Relaxed structures from a DFT study of a vacancy of Ga in GaP (F-43m)

They can include metastable forms, forms that only their symmetry keeps from distorting, and reference structures, such as a clean host or a free molecule. Many lattices were held, and may come from another functional. Learned potentials proposed many of the starting structures, and made any amorphous part.

A supercell with the defect (107 Ga and 108 P atoms, net moment 3 μB), relaxed in HSE06:
215
Lattice="0 0 16.3558 0 16.3559 0 -16.3559 0 0" pbc="T T T"
Ga -5.454 0.002 0.006
Ga 0 0 0.002
Ga -13.623 2.723 0.006
Ga -8.176 2.725 0.004
Ga -2.732 2.728 0.009
Ga -16.354 5.45 0.001
Ga -10.899 5.447 0.005
Ga -5.449 5.451 0.001
Ga -13.627 8.175 0.002
Ga -8.175 8.171 0.006
Ga -2.725 8.177 0
Ga -10.902 10.902 0.001
Ga -5.452 10.904 0.002
Ga 0.001 10.903 0.001
Ga -13.629 13.629 0
Ga -8.179 13.637 0.009
Ga -2.726 13.63 0.001
Ga -10.903 16.353 0.001
P -14.991 1.362 1.365
P -9.539 1.358 1.362
P -4.102 1.365 1.378
P -12.254 4.085 1.375
P -6.809 4.087 1.362
P -1.361 4.088 1.365
P -14.989 6.811 1.366
P -9.537 6.802 1.375
P -4.087 6.814 1.363
P -12.263 9.537 1.366
P -6.814 9.54 1.365
P -1.362 9.54 1.364
P -14.992 12.266 1.364
P -9.539 12.266 1.365
P -4.09 12.269 1.366
P -12.266 14.991 1.363
P -6.817 15.006 1.378
P -1.365 14.994 1.366
Ga -2.731 0.002 2.73
Ga -10.886 2.709 2.744
Ga 0.001 2.724 2.728
Ga -13.624 5.447 2.73
Ga -8.161 5.434 2.744
Ga -2.725 5.451 2.727
Ga -16.354 8.176 2.728
Ga -10.899 8.173 2.73
Ga -5.449 8.177 2.726
Ga -13.628 10.902 2.728
Ga -8.176 10.903 2.728
Ga -2.725 10.904 2.728
Ga -10.903 13.629 2.727
Ga -5.453 13.635 2.73
Ga 0 13.629 2.728
Ga -13.629 16.353 2.726
Ga -8.18 0.026 2.757
Ga -5.477 2.728 2.756
P -12.267 1.357 4.09
P -6.859 1.407 4.134
P -1.363 1.362 4.09
P -14.991 4.087 4.091
P -9.522 4.07 4.108
P -4.086 4.089 4.089
P -12.254 6.802 4.093
P -6.809 6.815 4.09
P -1.362 6.813 4.09
P -14.989 9.537 4.091
P -9.539 9.539 4.091
P -4.088 9.54 4.09
P -12.265 12.266 4.09
P -6.814 12.267 4.09
P -1.366 12.27 4.092
P -14.992 14.992 4.09
P -9.541 14.991 4.089
P -4.102 15.006 4.093
Ga -10.872 0.026 5.45
Ga -5.477 5.421 5.449
Ga -5.479 0.027 5.455
Ga 0.001 0 5.453
Ga -13.625 2.725 5.453
Ga -2.728 2.724 5.453
Ga -10.886 5.434 5.469
Ga 0.001 5.449 5.453
Ga -13.624 8.172 5.454
Ga -8.176 8.174 5.453
Ga -2.732 8.169 5.45
Ga -10.901 10.903 5.453
Ga -5.452 10.903 5.453
Ga 0.001 10.903 5.452
Ga -13.621 13.637 5.45
Ga -8.176 13.632 5.453
Ga -2.733 13.637 5.454
P -14.991 1.363 6.815
P -9.493 1.409 6.768
P -4.089 1.361 6.817
P -6.859 4.043 6.77
P -12.267 4.087 6.82
P -1.363 4.087 6.815
P -14.991 6.813 6.816
P -9.539 6.815 6.82
P -4.102 6.8 6.813
P -12.265 9.539 6.816
P -6.814 9.539 6.815
P -1.366 9.536 6.814
P -14.988 12.27 6.814
P -9.539 12.267 6.815
P -4.089 12.267 6.816
P -12.252 15.006 6.813
P -6.813 14.993 6.816
P -1.363 14.993 6.816
Ga -8.176 0.028 8.149
Ga -5.48 2.723 8.15
Ga -13.623 0.002 8.175
Ga -2.727 -0.001 8.178
Ga -10.872 2.728 8.151
Ga 0.001 2.725 8.178
Ga -8.18 5.421 8.152
Ga -2.731 5.447 8.176
Ga -13.628 5.451 8.18
Ga -10.903 8.177 8.18
Ga -5.454 8.171 8.175
Ga 0 8.176 8.177
Ga -13.628 10.904 8.177
Ga -8.177 10.903 8.178
Ga -2.726 10.903 8.177
Ga -10.899 13.635 8.176
Ga -5.451 13.631 8.178
Ga 0.001 13.63 8.177
P -12.252 1.365 9.527
P -6.813 1.361 9.54
P -1.363 1.362 9.54
P -14.992 4.088 9.541
P -9.541 4.089 9.543
P -4.102 4.084 9.527
P -12.266 6.814 9.543
P -6.817 6.8 9.528
P -1.365 6.812 9.539
P -14.992 9.54 9.541
P -9.54 9.54 9.541
P -4.09 9.538 9.539
P -12.264 12.269 9.539
P -6.814 12.267 9.54
P -1.362 12.266 9.541
P -14.989 14.994 9.539
P -9.536 15.006 9.527
P -4.087 14.991 9.542
Ga -10.899 0.002 10.898
Ga -5.451 -0.001 10.902
Ga 0.001 0 10.903
Ga -13.621 2.727 10.897
Ga -8.176 2.724 10.901
Ga -2.733 2.724 10.896
Ga -5.453 5.447 10.898
Ga 0 5.45 10.904
Ga -10.903 5.451 10.904
Ga -13.629 8.177 10.905
Ga -8.179 8.169 10.897
Ga -2.726 8.176 10.903
Ga -10.902 10.904 10.904
Ga -5.452 10.903 10.903
Ga 0.001 10.903 10.904
Ga -13.628 13.63 10.903
Ga -8.176 13.637 10.896
Ga -2.725 13.629 10.904
P -14.988 1.363 12.263
P -9.539 1.362 12.267
P -4.089 1.362 12.267
P -12.265 4.088 12.268
P -6.814 4.087 12.267
P -1.366 4.086 12.264
P -14.992 6.813 12.268
P -9.539 6.813 12.268
P -4.09 6.812 12.265
P -12.265 9.54 12.268
P -6.815 9.536 12.263
P -1.362 9.54 12.267
P -14.991 12.267 12.267
P -9.538 12.27 12.263
P -4.089 12.266 12.268
P -12.264 14.994 12.265
P -6.814 14.993 12.267
P -1.362 14.993 12.268
Ga -13.628 0 13.629
Ga -8.177 0 13.63
Ga -2.726 0 13.631
Ga -10.901 2.724 13.63
Ga -5.452 2.725 13.63
Ga 0.001 2.726 13.63
Ga -13.628 5.45 13.631
Ga -8.176 5.449 13.63
Ga -2.725 5.45 13.629
Ga -10.902 8.176 13.631
Ga -5.452 8.176 13.629
Ga 0.001 8.177 13.63
Ga -13.628 10.903 13.63
Ga -8.178 10.903 13.63
Ga -2.726 10.903 13.63
Ga -10.902 13.629 13.629
Ga -5.452 13.63 13.631
Ga 0.001 13.63 13.63
P -12.265 1.362 14.994
P -6.814 1.363 14.994
P -1.366 1.363 14.997
P -14.989 4.087 14.996
P -9.539 4.087 14.994
P -4.088 4.088 14.993
P -12.263 6.812 14.996
P -6.814 6.813 14.994
P -1.362 6.813 14.993
P -14.991 9.539 14.994
P -9.539 9.537 14.996
P -4.089 9.54 14.993
P -12.265 12.266 14.993
P -6.815 12.27 14.997
P -1.362 12.266 14.994
P -14.992 14.993 14.993
P -9.54 14.992 14.993
P -4.09 14.994 14.996

A supercell with the defect (107 Ga and 108 P atoms, net moment 1 μB), relaxed in HSE06:
215
Lattice="0 0 16.3558 0 16.3559 0 -16.3559 0 0" pbc="T T T"
Ga -5.449 0.001 -0.001
Ga -13.666 2.675 0.006
Ga -8.179 2.724 0.002
Ga -2.74 2.74 0.03
Ga -10.915 5.439 0
Ga -0.001 5.449 -0.001
Ga -5.456 5.456 0.004
Ga -13.63 8.178 0.002
Ga -8.181 8.181 0.001
Ga -2.724 8.179 0.002
Ga -16.351 10.908 0.004
Ga -10.911 10.911 0.003
Ga -5.439 10.915 0
Ga -8.177 13.631 0.001
Ga -13.659 13.658 -0.001
Ga -2.674 13.667 0.007
Ga -10.908 16.351 0.004
P -15.055 1.274 1.302
P -1.272 15.057 1.299
P -9.541 1.361 1.364
P -4.087 1.357 1.371
P -12.286 4.067 1.359
P -6.814 4.087 1.364
P -1.357 4.088 1.371
P -14.993 6.812 1.363
P -9.546 6.809 1.362
P -4.087 6.814 1.364
P -12.267 9.54 1.365
P -6.809 9.546 1.362
P -1.361 9.542 1.363
P -14.989 12.267 1.367
P -9.54 12.267 1.364
P -4.067 12.286 1.359
P -12.267 14.989 1.367
P -6.812 14.993 1.363
Ga -13.659 0.001 2.697
Ga -8.177 -0.001 2.725
Ga -16.349 2.675 2.69
Ga -10.911 2.72 2.724
Ga -5.451 2.724 2.729
Ga -13.633 5.442 2.723
Ga -8.179 5.45 2.725
Ga -2.724 5.451 2.729
Ga -16.354 8.178 2.725
Ga -10.905 8.176 2.725
Ga -5.449 8.179 2.725
Ga -13.629 10.905 2.726
Ga -8.175 10.905 2.725
Ga -2.72 10.911 2.724
Ga -10.905 13.629 2.727
Ga -5.442 13.633 2.723
Ga -0.002 13.659 2.696
Ga -2.674 16.349 2.689
P -12.279 1.357 4.077
P -6.814 1.361 4.089
P -1.361 1.361 4.09
P -14.996 4.067 4.07
P -9.544 4.085 4.087
P -4.088 4.088 4.09
P -12.269 6.81 4.087
P -6.815 6.815 4.088
P -1.361 6.814 4.089
P -14.991 9.54 4.089
P -9.54 9.54 4.088
P -4.085 9.544 4.087
P -12.265 12.265 4.091
P -6.81 12.269 4.087
P -1.356 12.279 4.077
P -14.989 14.989 4.089
P -9.54 14.992 4.089
P -4.067 14.997 4.07
Ga -5.439 0.001 5.441
Ga -13.632 2.72 5.445
Ga -2.723 2.724 5.45
Ga 0 5.439 5.441
Ga -16.353 10.912 5.444
Ga -2.72 13.632 5.445
Ga -16.351 16.351 5.447
Ga -10.911 16.353 5.444
Ga -8.18 2.724 5.451
Ga -10.905 5.45 5.451
Ga -5.452 5.452 5.451
Ga -13.63 8.176 5.451
Ga -8.177 8.178 5.451
Ga -2.723 8.18 5.451
Ga -10.903 10.903 5.453
Ga -5.449 10.905 5.451
Ga -13.629 13.63 5.451
Ga -8.175 13.631 5.451
P -14.992 1.361 6.814
P -9.546 1.36 6.81
P -4.087 1.362 6.814
P -12.269 4.085 6.812
P -6.816 4.088 6.814
P -1.362 4.087 6.814
P -14.993 6.809 6.81
P -9.542 6.814 6.814
P -4.088 6.816 6.814
P -12.267 9.54 6.816
P -6.814 9.542 6.814
P -1.36 9.546 6.81
P -14.991 12.267 6.816
P -9.54 12.268 6.816
P -4.085 12.269 6.812
P -12.267 14.991 6.816
P -6.809 14.993 6.81
P -1.361 14.992 6.814
Ga -13.63 -0.001 8.178
Ga -8.181 -0.001 8.175
Ga -16.354 2.724 8.177
Ga -10.905 2.724 8.176
Ga -5.452 2.724 8.176
Ga -13.63 5.45 8.177
Ga -8.178 5.451 8.177
Ga -2.724 5.452 8.176
Ga -10.904 8.178 8.178
Ga -5.451 8.179 8.177
Ga 0.001 8.181 8.175
Ga -13.63 10.905 8.18
Ga -8.177 10.905 8.178
Ga -2.723 10.905 8.176
Ga -16.354 13.631 8.178
Ga -10.905 13.631 8.18
Ga -5.449 13.63 8.177
Ga -2.724 16.354 8.177
P -12.266 1.361 9.541
P -6.817 1.363 9.539
P -1.362 1.362 9.54
P -14.992 4.087 9.542
P -9.542 4.088 9.54
P -4.089 4.089 9.54
P -12.268 6.815 9.541
P -6.815 6.815 9.54
P -1.363 6.817 9.539
P -14.993 9.546 9.547
P -9.542 9.542 9.541
P -4.088 9.542 9.54
P -12.269 12.269 9.546
P -6.815 12.268 9.541
P -1.361 12.267 9.541
P -14.993 14.993 9.544
P -9.545 14.993 9.547
P -4.087 14.992 9.542
Ga -10.914 0.001 10.916
Ga -0.001 0.001 10.907
Ga -13.626 2.724 10.905
Ga -8.18 2.724 10.903
Ga -2.725 2.725 10.901
Ga -16.352 5.456 10.9
Ga -10.905 5.452 10.904
Ga -5.452 5.452 10.904
Ga -13.63 8.179 10.906
Ga -8.178 8.179 10.904
Ga -2.724 8.18 10.904
Ga -10.905 10.905 10.906
Ga -5.452 10.905 10.904
Ga 0 10.915 10.916
Ga -13.633 13.633 10.914
Ga -8.179 13.63 10.906
Ga -2.724 13.627 10.905
Ga -5.456 16.352 10.9
P -14.985 1.357 12.268
P -9.541 1.362 12.269
P -4.093 1.366 12.263
P -12.266 4.088 12.268
P -6.816 4.089 12.267
P -1.366 4.093 12.263
P -14.992 6.814 12.269
P -9.542 6.816 12.268
P -4.089 6.816 12.267
P -12.269 9.544 12.27
P -6.816 9.542 12.268
P -1.362 9.542 12.269
P -14.996 12.286 12.288
P -9.544 12.269 12.27
P -4.088 12.266 12.268
P -12.285 14.996 12.288
P -6.814 14.992 12.269
P -1.357 14.986 12.268
Ga -16.325 2.74 13.615
Ga -10.905 2.724 13.632
Ga -5.455 2.725 13.631
Ga -13.627 5.451 13.632
Ga -8.18 5.452 13.632
Ga -2.725 5.455 13.631
Ga -16.354 8.179 13.632
Ga -10.905 8.18 13.632
Ga -5.452 8.18 13.632
Ga -13.631 10.911 13.636
Ga -8.18 10.905 13.632
Ga -2.723 10.906 13.632
Ga -10.911 13.632 13.636
Ga -5.451 13.627 13.632
Ga -2.74 16.326 13.616
Ga -8.179 16.354 13.632
Ga -16.35 13.666 13.68
Ga -13.666 16.349 13.68
P -1.442 1.442 14.914
P -12.265 1.361 14.995
P -6.815 1.362 14.994
P -14.985 4.088 14.999
P -9.541 4.087 14.994
P -4.093 4.093 14.99
P -12.266 6.814 14.994
P -6.817 6.817 14.993
P -1.362 6.815 14.994
P -14.992 9.542 14.995
P -9.545 9.546 14.995
P -4.087 9.542 14.994
P -12.278 12.279 14.999
P -6.814 12.267 14.995
P -1.361 12.266 14.995
P -9.541 14.992 14.995
P -4.087 14.985 14.999
P -15.054 15.053 15.081
